Relaxed structures: Sb(0001) on Li2SiO3(100) (lithium metasilicate structure)

The metal film is strained to fit the substrate, and the learned potential PET-MAD placed it. DFT then relaxed the substrate's upper half and the film's two nearest planes, with the rest of the film rigid.

The strained film alone (48 Sb atoms), relaxed in r2SCAN+rVV10:
48
Lattice="-5.3394 -9.3009 0 10.6788 -4.6505 0 0 0 31.257" pbc="T T F"
Sb 4.283 -11.476 16.4
Sb -3.061 -9.733 16.4
Sb 0.944 -8.565 16.401
Sb 4.95 -7.408 16.402
Sb 8.953 -6.244 16.401
Sb -2.394 -5.663 16.401
Sb 1.611 -4.499 16.401
Sb 5.615 -3.336 16.402
Sb 5.218 -13.754 17.944
Sb 1.882 -10.845 17.941
Sb 5.885 -9.686 17.945
Sb -1.457 -7.941 17.943
Sb 2.549 -6.777 17.944
Sb 6.553 -5.615 17.943
Sb -0.79 -3.871 17.943
Sb 3.216 -2.709 17.945
Sb -0.426 -10.151 20.4
Sb 3.579 -8.989 20.4
Sb 7.583 -7.826 20.4
Sb -3.763 -7.245 20.4
Sb 0.242 -6.082 20.4
Sb 4.246 -4.919 20.4
Sb 8.251 -3.757 20.4
Sb 0.909 -2.013 20.4
Sb 4.469 -11.314 21.911
Sb -2.873 -9.57 21.911
Sb 1.132 -8.407 21.911
Sb 5.136 -7.245 21.911
Sb 9.141 -6.082 21.911
Sb -2.206 -5.501 21.911
Sb 1.799 -4.338 21.911
Sb 5.804 -3.176 21.911
Sb 5.359 -13.639 24.182
Sb 2.022 -10.733 24.182
Sb 6.026 -9.57 24.182
Sb -1.316 -7.826 24.182
Sb 2.689 -6.663 24.182
Sb 6.694 -5.501 24.182
Sb -0.648 -3.757 24.182
Sb 3.356 -2.594 24.182
Sb -0.426 -10.151 25.692
Sb 3.579 -8.989 25.692
Sb 7.583 -7.826 25.692
Sb -3.763 -7.245 25.692
Sb 0.242 -6.082 25.692
Sb 4.246 -4.919 25.692
Sb 8.251 -3.757 25.692
Sb 0.909 -2.013 25.692

The substrate's slab alone (40 Li, 60 O and 20 Si atoms), relaxed in r2SCAN+rVV10:
120
Lattice="-5.3394 -9.3009 0 10.6788 -4.6505 0 0 0 31.257" pbc="T T F"
Li 0.801 -11.646 5.5
Li 6.141 -11.646 5.5
Li -0.801 -9.321 5.5
Li 4.538 -9.321 5.5
Li 0.801 -6.996 5.5
Li 6.141 -6.996 5.5
Li -0.801 -4.671 5.5
Li 4.538 -4.671 5.5
Li 9.878 -4.671 5.5
Li 0.801 -2.346 5.5
O -0.987 -11.188 5.651
O 4.352 -11.188 5.651
O -4.352 -8.863 5.651
O 0.988 -8.863 5.651
O 6.327 -8.863 5.651
O -0.987 -6.538 5.651
O 4.352 -6.538 5.651
O 0.988 -4.212 5.651
O 6.327 -4.212 5.651
O -0.987 -1.887 5.651
Si 3.597 -11.593 6.988
O 2.046 -10.925 6.983
Si -3.597 -9.268 6.988
Si 1.743 -9.268 6.988
Si 7.082 -9.268 6.988
O -2.046 -8.6 6.983
O 3.294 -8.6 6.983
Si -1.743 -6.943 6.988
Si 3.597 -6.943 6.988
Si 8.936 -6.943 6.988
O -3.294 -6.275 6.983
O 2.045 -6.275 6.983
O 7.385 -6.275 6.983
Si 1.743 -4.618 6.988
Si 7.082 -4.618 6.988
O -2.046 -3.95 6.983
O 3.294 -3.95 6.983
O 8.633 -3.95 6.983
Si 3.597 -2.292 6.988
O 2.046 -1.625 6.983
O 4.328 -11.215 8.359
O -4.328 -8.89 8.359
O 1.012 -8.89 8.359
O 6.351 -8.89 8.359
O -1.012 -6.565 8.359
O 4.328 -6.565 8.359
O 1.012 -4.24 8.359
O 6.351 -4.24 8.359
O -1.012 -1.914 8.359
O 4.328 -1.915 8.359
Li 0.838 -11.621 8.622
Li 6.178 -11.621 8.622
Li -0.838 -9.295 8.622
Li 4.501 -9.295 8.622
Li 0.838 -6.97 8.622
Li 6.178 -6.97 8.622
Li -0.838 -4.645 8.622
Li 4.501 -4.645 8.622
Li 9.841 -4.645 8.622
Li 0.838 -2.32 8.622
Li 3.504 -11.617 10.038
Li -3.503 -9.291 10.038
Li 1.836 -9.292 10.038
Li 7.176 -9.291 10.038
Li -1.835 -6.966 10.038
Li 3.504 -6.966 10.038
Li 8.843 -6.966 10.038
Li 1.836 -4.641 10.038
Li 7.176 -4.641 10.038
Li 3.504 -2.316 10.038
O 1.642 -11.217 10.306
O -1.641 -8.892 10.306
O 3.698 -8.892 10.306
O -3.697 -6.567 10.306
O 1.643 -6.567 10.306
O 6.982 -6.567 10.306
O -1.641 -4.241 10.306
O 3.698 -4.241 10.306
O 9.038 -4.241 10.306
O 1.643 -1.916 10.306
Si 0.924 -11.593 11.683
Si 6.263 -11.593 11.683
O -0.627 -10.927 11.693
O 4.712 -10.927 11.693
Si -0.923 -9.268 11.683
Si 4.416 -9.268 11.683
O -4.712 -8.601 11.694
O 0.628 -8.601 11.694
O 5.967 -8.601 11.694
Si 0.924 -6.943 11.683
Si 6.263 -6.943 11.683
O -0.627 -6.276 11.693
O 4.712 -6.276 11.693
Si -0.923 -4.618 11.683
Si 4.416 -4.618 11.683
Si 9.755 -4.618 11.683
O 0.628 -3.951 11.694
O 5.967 -3.951 11.694
Si 0.924 -2.292 11.683
O -0.627 -1.626 11.693
O 1.684 -11.185 13.017
O -1.684 -8.86 13.016
O 3.655 -8.86 13.016
O -3.656 -6.534 13.017
O 1.684 -6.534 13.017
O 7.023 -6.534 13.017
O -1.684 -4.209 13.016
O 3.655 -4.209 13.016
O 8.995 -4.209 13.016
O 1.684 -1.884 13.017
Li 3.47 -11.644 13.169
Li -3.47 -9.319 13.17
Li 1.869 -9.319 13.17
Li 7.208 -9.319 13.17
Li -1.869 -6.993 13.169
Li 3.47 -6.993 13.169
Li 8.81 -6.993 13.169
Li 1.869 -4.668 13.17
Li 7.208 -4.668 13.17
Li 3.47 -2.343 13.169

The strained film alone (48 Sb atoms), relaxed in r2SCAN+rVV10:
48
Lattice="-5.3394 -9.3009 0 10.6788 -4.6505 0 0 0 31.257" pbc="T T F"
Sb 4.033 -11.727 15.131
Sb -3.309 -9.983 15.131
Sb 0.696 -8.821 15.131
Sb 4.7 -7.658 15.131
Sb 8.705 -6.495 15.131
Sb -2.641 -5.914 15.131
Sb 1.363 -4.751 15.131
Sb 5.368 -3.589 15.131
Sb 1.64 -11.103 16.678
Sb 5.645 -9.94 16.678
Sb -1.697 -8.196 16.678
Sb 2.308 -7.034 16.678
Sb 6.312 -5.871 16.678
Sb 10.317 -4.709 16.678
Sb -1.029 -4.127 16.678
Sb 2.975 -2.965 16.678
Sb -0.674 -10.41 19.22
Sb 3.331 -9.247 19.22
Sb 7.335 -8.085 19.22
Sb -4.011 -7.503 19.22
Sb -0.007 -6.341 19.22
Sb 3.998 -5.178 19.22
Sb 8.003 -4.015 19.22
Sb 0.661 -2.271 19.22
Sb 4.22 -11.572 20.731
Sb -3.121 -9.828 20.731
Sb 0.883 -8.666 20.731
Sb 4.888 -7.503 20.731
Sb 8.892 -6.341 20.731
Sb -2.454 -5.759 20.731
Sb 1.551 -4.597 20.731
Sb 5.555 -3.434 20.731
Sb 1.773 -10.991 23.002
Sb 5.778 -9.829 23.002
Sb -1.564 -8.085 23.002
Sb 2.441 -6.922 23.002
Sb 6.445 -5.759 23.002
Sb 10.45 -4.597 23.002
Sb -0.897 -4.015 23.002
Sb 3.108 -2.853 23.002
Sb -0.674 -10.41 24.512
Sb 3.331 -9.247 24.512
Sb 7.335 -8.085 24.512
Sb -4.011 -7.503 24.512
Sb -0.007 -6.341 24.512
Sb 3.998 -5.178 24.512
Sb 8.003 -4.015 24.512
Sb 0.661 -2.271 24.512
